Relaxed surfaces of YPt2Au3 (Imm2)

Miller indices refer to the conventional cell with roughly a = 5.4 Å, b = 5.5 Å, c = 7.6 Å. A slab's termination, or an adsorbate's site, needn't be the most stable one. Unless it was free, the lattice is the bulk crystal's, which may come from another functional.

A (112) slab (15 Au, 10 Pt and 5 Y atoms), relaxed in r2SCAN with the first 12 atoms held:
30
Lattice="5.3897 0 0 -0.0735 7.6707 0 0 0 27.4349" pbc="T T F"
Y 5.386 0 11.643
Au 2.615 1.917 11.701
Au 1.241 4.791 11.697
Pt 3.945 4.791 11.696
Pt 5.324 2.866 13.039
Au 2.591 6.701 13.048
Y 2.689 3.81 14.338
Pt 1.321 0.93 14.39
Au 4.007 0.93 14.391
Au 5.308 5.727 14.396
Au 5.358 2.841 15.742
Pt 2.627 6.676 15.734
Pt 5.311 3.498 7.914
Au 3.956 5.911 7.949
Au 1.216 6.003 8.027
Au 4.021 0.984 8.648
Pt 1.315 1.042 8.986
Y 2.601 3.684 9.184
Pt 2.637 6.813 10.299
Au 5.222 2.771 10.418
Au 2.693 1.797 16.934
Pt 3.883 4.672 17.014
Au 1.19 4.824 17.03
Y -0.024 7.657 17.008
Pt 5.297 2.948 18.553
Au 2.68 6.477 18.674
Y 2.629 3.554 19.384
Pt 1.384 0.936 19.458
Au -0.03 5.819 19.501
Au 4.12 0.849 19.756

A (101) slab (12 Au, 8 Pt and 4 Y atoms), relaxed in r2SCAN with the first 12 atoms held:
24
Lattice="5.3897 0 0 -2.6235 4.7081 0 0 0 31.2201" pbc="T T F"
Pt -1.252 2.314 12.04
Au 1.452 2.314 12.041
Pt 0.135 4.675 12.04
Y -2.62 4.706 13.645
Au 0.101 3.107 14.242
Au 2.774 1.537 14.79
Pt 0.066 1.549 16.43
Au -1.241 3.896 16.431
Pt 1.445 3.897 16.43
Y 2.701 1.58 18.035
Au -2.591 4.689 18.632
Au 0.082 3.119 19.18
Au 3.917 0.865 7.418
Pt 1.179 0.857 7.827
Pt 2.592 3.261 7.827
Y -0.016 3.176 9.283
Au 2.833 1.502 9.837
Au -2.622 4.707 10.478
Pt 1.484 0.722 20.773
Pt 2.858 3.061 20.773
Au 4.162 0.721 20.954
Y 0.141 3.084 22.227
Au 2.578 1.652 23.217
Au -2.293 4.514 23.286

A (011) slab (12 Au, 8 Pt and 4 Y atoms), relaxed in r2SCAN with the first 12 atoms held:
24
Lattice="5.3876 0 0 2.6938 4.6683 0 0 0 31.354" pbc="T T F"
Au 5.388 3.203 12.079
Pt 2.694 1.63 12.624
Y 5.388 0.004 13.139
Pt 2.694 0.029 14.845
Au 4.045 2.371 14.845
Au 6.731 2.371 14.845
Au 5.388 0.009 16.509
Pt 5.388 3.105 17.053
Y 2.694 1.479 17.568
Pt 5.388 1.504 19.274
Au 4.037 3.846 19.275
Au 6.738 3.846 19.275
Au 2.694 1.767 7.9
Pt 2.694 4.661 8.157
Y 5.388 3.259 8.8
Au 1.343 0.928 10.395
Au 4.044 0.928 10.395
Pt 2.694 3.262 10.486
Au 2.694 1.416 20.806
Pt 2.694 4.619 21.504
Y 5.388 2.866 21.964
Pt 2.694 2.698 23.394
Au 1.366 0.395 23.812
Au 4.021 0.395 23.812

A (110) slab (24 Au, 16 Pt and 8 Y atoms), relaxed in r2SCAN:
48
Lattice="7.5731 0 0 0 7.6711 0 0 0 30.6407" pbc="T T F"
Au 5.435 2.021 8.07
Au 0.602 2.735 8.377
Au 4.784 6.925 8.414
Pt 6.176 4.709 8.74
Pt 2.748 1.267 8.835
Y 0.009 0.102 9.714
Y 3.715 3.863 9.747
Au 0.866 4.799 10.285
Pt 2.793 6.673 10.374
Au 4.703 0.841 10.657
Pt 6.639 2.855 10.66
Au 5.657 5.755 11.506
Au 1.832 1.915 11.562
Pt 2.779 4.742 12.346
Au 0.927 6.664 12.346
Au 4.69 2.831 12.527
Pt 6.612 0.908 12.552
Y 0.014 3.775 13.411
Y 3.836 7.626 13.445
Pt 2.719 2.884 14.35
Pt 6.678 6.543 14.333
Au 1.003 0.791 14.38
Au 4.602 4.8 14.361
Au 5.634 1.854 15.334
Au 1.847 5.662 15.307
Pt 2.891 0.974 16.308
Au 0.815 2.716 16.279
Pt 6.505 4.633 16.291
Au 4.79 6.725 16.261
Y 3.801 3.741 17.229
Y 0.05 7.562 17.196
Au 0.903 4.686 18.113
Pt 2.826 6.609 18.088
Au 4.714 0.853 18.295
Pt 6.565 2.774 18.295
Au 1.87 1.761 19.134
Au 5.618 5.601 19.079
Pt 2.852 4.661 19.981
Au 0.916 6.675 19.984
Pt 6.58 0.843 20.266
Au 4.652 2.717 20.356
Y 7.501 3.653 20.894
Y 3.796 7.414 20.927
Pt 6.534 6.249 21.806
Pt 2.389 2.807 21.901
Au 0.997 0.592 22.227
Au 4.389 4.781 22.264
Au 1.648 5.495 22.571

A (211) slab (30 Au, 20 Pt and 10 Y atoms), relaxed in r2SCAN with the first 18 atoms held:
60
Lattice="5.3897 0 0 0.2812 17.9607 0 0 0 26.8079" pbc="T T F"
Y 2.77 4.104 11.367
Y 0.216 13.084 11.367
Pt 2.901 8.969 12.253
Pt 0.347 17.949 12.253
Au 0.151 4.887 13.118
Au 2.986 13.867 13.118
Pt 1.445 2.036 13.401
Au 4.149 2.035 13.401
Au 2.868 6.524 13.408
Au 1.594 11.016 13.401
Pt 4.28 11.017 13.401
Au 0.313 15.505 13.408
Y 0.146 8.211 13.668
Y 2.982 17.191 13.668
Pt 2.832 4.096 14.555
Pt 0.278 13.076 14.555
Au 0.082 0.013 15.419
Au 2.917 8.994 15.419
Pt 2.619 0.642 8.306
Au 1.325 2.966 8.542
Au 3.528 16.087 8.481
Au 4.16 11.678 8.608
Au 0.198 7.57 8.727
Au 0.263 14.266 8.729
Au 2.754 5.647 8.81
Pt 3.941 2.891 8.934
Pt 1.368 11.636 8.999
Y 5.345 0.136 9.332
Y 2.762 8.996 9.37
Pt 5.451 4.986 9.728
Pt 2.901 13.811 9.838
Au 5.476 9.767 10.723
Au 1.655 15.913 10.943
Au 2.718 0.802 11.051
Au 0.157 2.59 11.091
Pt 1.478 6.894 11.116
Au 4.211 6.919 11.079
Au 2.999 11.453 11.116
Pt 4.317 15.814 11.11
Au 2.73 1.658 15.742
Au 1.489 6.113 15.717
Pt 4.205 6.148 15.7
Au 4.271 15.135 15.73
Au 0.17 10.559 15.775
Pt 1.594 15.192 15.751
Y 0.094 3.272 15.887
Y 2.915 12.323 15.904
Pt 0.219 8.091 17.008
Pt 2.981 17.271 16.977
Au 2.851 4.147 17.664
Pt 4.408 1.306 17.833
Au 0.254 13.233 17.826
Pt 1.855 10.065 17.875
Y 2.956 7.431 17.976
Y 0.313 16.532 17.998
Au 0.114 5.377 18.082
Au 2.936 14.862 18.219
Au 1.624 1.569 18.251
Au 4.529 10.189 18.329
Pt 2.967 12.313 18.601

A (121) slab (30 Au, 20 Pt and 10 Y atoms), relaxed in r2SCAN with the first 18 atoms held:
60
Lattice="9.294 0 0 -3.0477 10.3397 0 0 0 26.8925" pbc="T T F"
Au 3.033 0.975 11.42
Au 1.51 6.145 11.42
Au 7.691 2.368 12.287
Au 6.167 7.538 12.287
Y 3.119 3.73 13.134
Y 1.595 8.9 13.134
Pt 0.728 1.644 13.449
Pt 5.375 1.649 13.442
Au -0.037 4.238 13.45
Pt -0.796 6.814 13.449
Pt 3.851 6.818 13.442
Au -1.561 9.407 13.45
Au 6.157 4.703 13.739
Au 4.633 9.872 13.739
Au 3.044 0.926 14.605
Au 1.52 6.096 14.605
Y 7.766 2.288 15.453
Y 6.242 7.458 15.453
Au 7.764 4.877 7.816
Au -0.409 7.259 8.534
Au 1.118 2.03 8.633
Au 7.549 2.182 8.733
Y 4.638 1.4 8.823
Pt 5.448 4.342 8.819
Y 3.255 6.498 8.82
Pt 4.125 9.786 8.93
Pt 0.84 4.889 8.986
Pt -0.822 9.986 8.995
Au 6.181 7.868 9.149
Au 1.553 8.825 9.709
Au 3.033 3.667 9.865
Y 0.025 0.114 10.831
Y -1.48 5.224 10.817
Pt 5.329 2.961 11.142
Pt 0.746 3.134 11.117
Pt 3.806 8.11 11.072
Pt -0.72 8.237 11.106
Au 6.115 0.367 11.217
Au 4.684 5.548 11.193
Pt 0.527 0.233 15.731
Pt 5.463 0.174 15.66
Au 4.726 2.838 15.718
Pt -0.987 5.307 15.722
Pt 3.963 5.383 15.782
Au 3.146 7.965 15.818
Au 1.546 3.206 15.922
Au -0.009 8.236 16.105
Au 6.217 4.431 17.426
Au 4.521 9.744 17.402
Y 2.928 0.842 17.56
Y 1.614 5.875 17.56
Pt -0.426 3.912 17.932
Pt -2.156 8.988 17.854
Pt 1.847 9.224 17.922
Pt 3.606 3.786 17.975
Au 4.953 6.943 18.034
Au 5.891 1.644 18.136
Au -0.007 1.297 18.231
Au -1.359 6.516 18.165
Au 1.606 3.097 19.508

A (010) slab (15 Au, 10 Pt and 5 Y atoms), relaxed in r2SCAN:
30
Lattice="5.3876 0 0 0 7.5731 0 0 0 28.9595" pbc="T T F"
Pt 0 4.379 8
Au 1.35 6.772 8.831
Au 4.038 6.772 8.831
Au 0 1.831 9.054
Y 2.694 3.872 9.18
Pt 2.694 1.059 10.252
Pt 0 4.991 10.505
Y 0 0.037 11.725
Au 1.34 2.937 11.723
Au 4.048 2.937 11.723
Au 2.694 5.781 11.766
Pt 2.694 1.04 13.093
Pt 0 4.8 13.146
Au 0 2.041 14.48
Y 2.694 3.813 14.48
Au 1.348 6.741 14.48
Au 4.039 6.741 14.48
Pt 0 4.8 15.814
Pt 2.694 1.04 15.866
Y 0 0.037 17.234
Au 1.34 2.937 17.236
Au 4.048 2.937 17.236
Au 2.694 5.781 17.194
Pt 0 4.991 18.454
Pt 2.694 1.059 18.707
Y 2.694 3.872 19.779
Au 0 1.831 19.905
Au 1.35 6.772 20.128
Au 4.038 6.772 20.128
Pt 0 4.379 20.96

A (211) slab (15 Au, 10 Pt and 5 Y atoms), relaxed in r2SCAN with the first 11 atoms held:
30
Lattice="5.3897 0 0 -2.5542 8.9804 0 0 0 25.9215" pbc="T T F"
Au 0.101 2.417 11.106
Au -1.172 6.908 11.099
Pt 1.514 6.909 11.099
Y 2.77 4.104 11.367
Pt -2.488 8.969 12.253
Au 0.151 4.887 13.118
Pt 1.445 2.036 13.401
Au 4.149 2.035 13.401
Au 2.868 6.524 13.408
Y 0.146 8.211 13.668
Pt 2.832 4.096 14.555
Pt 2.6 0.637 8.293
Au 0.534 7.08 8.513
Au 1.298 2.953 8.572
Au 2.866 5.504 8.778
Pt 3.928 2.867 8.946
Y 5.347 0.027 9.286
Pt 0.09 4.86 10.001
Au 2.719 0.787 11.036
Au 0.124 0.061 15.276
Au 2.744 1.618 15.749
Pt -1.239 6.183 15.741
Au 1.429 6.155 15.695
Y 0.096 3.278 15.894
Pt 0.153 8.201 17.002
Au 2.745 4.185 17.607
Pt 4.461 1.204 17.801
Y 2.889 7.528 17.916
Au 0.079 5.469 18.086
Au 1.672 1.513 18.248

A (312) slab (21 Au, 14 Pt and 7 Y atoms), relaxed in r2SCAN with the first 14 atoms held:
42
Lattice="5.3897 0 0 0.212 13.2884 0 0 0 26.193" pbc="T T F"
Au 1.594 11.6 11.537
Pt 4.28 11.601 11.536
Pt 0.066 0.541 12.316
Au 0.151 5.515 12.319
Au 2.868 7.178 12.321
Y 0.146 8.885 12.286
Pt 1.445 2.757 13.092
Au 4.149 2.756 13.092
Y 2.701 0.04 13.841
Pt 2.832 4.985 13.872
Au 2.917 9.959 13.875
Au 0.244 11.622 13.877
Au 1.525 7.2 14.648
Pt 4.211 7.2 14.647
Au 1.355 2.965 8.221
Pt 2.585 0.593 8.319
Pt 4.001 2.843 8.566
Au 3.2 11.407 8.994
Y 5.331 0.067 9.391
Pt 5.411 5.018 9.375
Au 0.191 9.844 9.505
Au 4.057 7.25 9.763
Pt 1.297 7.223 10.12
Au 0.181 2.727 10.73
Y 2.762 4.497 10.706
Pt 2.853 9.391 10.777
Au 2.741 1.141 11.001
Au 0.116 1.182 15.272
Y 0.117 4.479 15.317
Au 2.734 2.782 15.474
Pt 0.222 9.447 15.452
Au 4.238 11.74 16.193
Pt 1.575 11.779 16.198
Y 2.888 8.938 16.758
Au 2.933 5.594 16.857
Pt 2.757 0.677 17.141
Au 5.475 7.227 17.154
Pt 4.454 2.818 17.57
Au 1.672 3.157 17.957
Y 0.11 0.224 18.13
Au 0.198 10.142 18.233
Au 2.875 11.434 18.641

A (001) slab (24 Au, 16 Pt and 8 Y atoms), relaxed in r2SCAN with the first 22 atoms held:
48
Lattice="7.6711 0 0 0.1033 7.6704 0 0 0 30.4462" pbc="T T F"
Au 2.892 0.956 12.379
Au 0.995 2.879 12.379
Au 6.779 4.791 12.379
Au 4.882 6.714 12.379
Y 0 0 13.248
Y 3.887 3.835 13.248
Pt 4.805 0.956 14.266
Pt 6.754 2.879 14.266
Pt 1.021 4.791 14.266
Pt 2.97 6.714 14.266
Au 1.944 1.918 15.223
Au 5.831 5.753 15.223
Au 6.728 0.956 16.166
Au 4.83 2.879 16.166
Au 2.944 4.791 16.166
Au 1.046 6.714 16.166
Y 3.836 0 17.035
Y 0.052 3.835 17.035
Pt 0.969 0.956 18.052
Pt 2.918 2.879 18.052
Pt 4.856 4.791 18.052
Pt 6.805 6.714 18.052
Au 1.944 1.918 8.019
Au 6.812 1.111 8.49
Au 4.746 2.724 8.49
Au 2.788 4.709 8.49
Au 1.203 6.796 8.49
Y 7.681 3.878 9.641
Y 3.981 7.628 9.641
Pt 4.859 4.794 10.389
Pt 6.803 6.712 10.389
Pt 0.937 0.924 10.527
Pt 2.95 2.911 10.527
Au 5.779 1.918 11.451
Au 1.995 5.753 11.451
Au 5.779 1.918 18.979
Au 1.995 5.753 18.979
Au 6.825 4.746 19.824
Au 4.837 6.76 19.824
Au 2.876 0.973 20.147
Au 1.011 2.862 20.147
Y 3.92 3.867 20.73
Y 7.742 7.638 20.73
Pt 5.105 0.812 21.817
Pt 6.454 3.023 21.817
Pt 0.881 5.093 21.817
Pt 3.11 6.412 21.817
Au 5.831 5.753 22.392

A (210) slab (27 Au, 18 Pt and 9 Y atoms), relaxed in r2SCAN:
54
Lattice="7.5731 0 0 0 12.1779 0 0 0 26.1678" pbc="T T F"
Pt 2.752 1.573 8.139
Au 0.935 3.501 8.092
Au 6.904 7.772 8.392
Y 0.271 0.5 8.54
Au 1.704 6.221 8.666
Au 4.397 6.814 9.117
Au 4.933 0.507 9.227
Pt 6.548 5.186 9.192
Au 5.161 9.819 9.32
Pt 2.705 11.196 9.292
Y 3.853 3.782 9.644
Au 0.33 10.013 9.847
Pt 6.575 2.59 9.965
Pt 2.667 8.7 10.291
Au 0.949 4.212 10.802
Au 2.033 1.314 10.881
Y 0.133 7.209 11.078
Pt 6.797 0.045 11.174
Pt 2.881 6.123 11.336
Au 4.825 1.764 11.833
Au 4.828 7.877 11.789
Y 3.956 10.937 11.911
Au 5.761 4.839 11.991
Pt 6.656 9.759 12.397
Pt 2.947 3.621 12.494
Au 1.146 11.434 12.805
Y 0.113 2.384 13.084
Au 2.139 8.472 13.084
Au 1.146 5.511 13.363
Pt 2.947 1.146 13.674
Pt 6.656 7.186 13.771
Au 5.761 12.106 14.177
Au 4.825 3.003 14.335
Y 3.956 6.008 14.257
Au 4.828 9.068 14.379
Pt 2.881 10.821 14.832
Pt 6.797 4.722 14.994
Y 0.133 9.736 15.09
Au 2.033 3.453 15.287
Au 0.949 0.555 15.366
Pt 2.667 8.245 15.876
Pt 6.575 2.177 16.203
Au 0.33 6.932 16.321
Y 3.853 0.986 16.524
Au 5.161 7.126 16.848
Au 4.933 4.26 16.941
Pt 2.705 5.749 16.875
Pt 6.548 11.759 16.976
Au 4.397 10.131 17.051
Au 1.704 10.724 17.502
Y 0.271 4.267 17.628
Au 6.904 9.173 17.776
Pt 2.752 3.194 18.028
Au 0.935 1.266 18.076

A (103) slab (30 Au, 20 Pt and 10 Y atoms), relaxed in r2SCAN with the first 18 atoms held:
60
Lattice="5.4607 0 0 0 17.8491 0 0 0 26.7295" pbc="T T F"
Y 2.73 4.044 11.296
Y 0 12.968 11.296
Au 0 8.068 12.222
Au 2.73 16.992 12.222
Au 0 3.206 13.084
Au 2.73 12.13 13.084
Au 2.73 1.59 13.368
Pt 1.361 6.051 13.36
Pt 4.099 6.051 13.36
Au 0 10.514 13.368
Pt 1.369 14.976 13.36
Pt 4.092 14.976 13.36
Y 2.73 8.922 13.581
Y 0 17.847 13.581
Au 2.73 4.022 14.508
Au 0 12.946 14.508
Au 0 8.084 15.37
Au 2.73 17.009 15.37
Au 0 16.094 7.508
Au 0 0.544 8.742
Au 2.73 2.587 8.787
Au 2.73 9.192 8.815
Au 0 11.455 8.803
Pt 1.434 5.447 8.91
Pt 4.026 5.447 8.91
Pt 1.321 14.201 8.886
Pt 4.14 14.201 8.886
Y 2.73 16.882 9.249
Y 0 7.958 9.327
Au 2.73 11.937 9.394
Au 0 3.159 9.454
Au 2.73 7.197 10.848
Au 0 16.198 10.847
Pt 1.35 1.236 11.038
Pt 4.11 1.236 11.038
Pt 1.386 10.144 11.053
Pt 4.075 10.144 11.053
Au 2.73 14.322 11.149
Au 0 5.401 11.166
Au 2.73 6.58 15.65
Au 0 15.465 15.613
Pt 1.353 1.91 15.671
Pt 4.108 1.91 15.671
Pt 1.373 10.937 15.656
Pt 4.088 10.937 15.656
Y 2.73 13.873 15.787
Y 0 4.88 15.859
Au 2.73 9.063 17.015
Au 0 17.736 17.058
Au 2.73 3.937 17.566
Au 0 13.044 17.725
Y 2.73 0.705 17.887
Pt 1.33 6.99 17.903
Pt 4.131 6.99 17.903
Y 0 9.712 17.866
Au 2.73 11.905 17.916
Pt 1.427 15.546 17.872
Pt 4.034 15.546 17.872
Au 0 2.402 18.085
Au 0 4.886 18.826
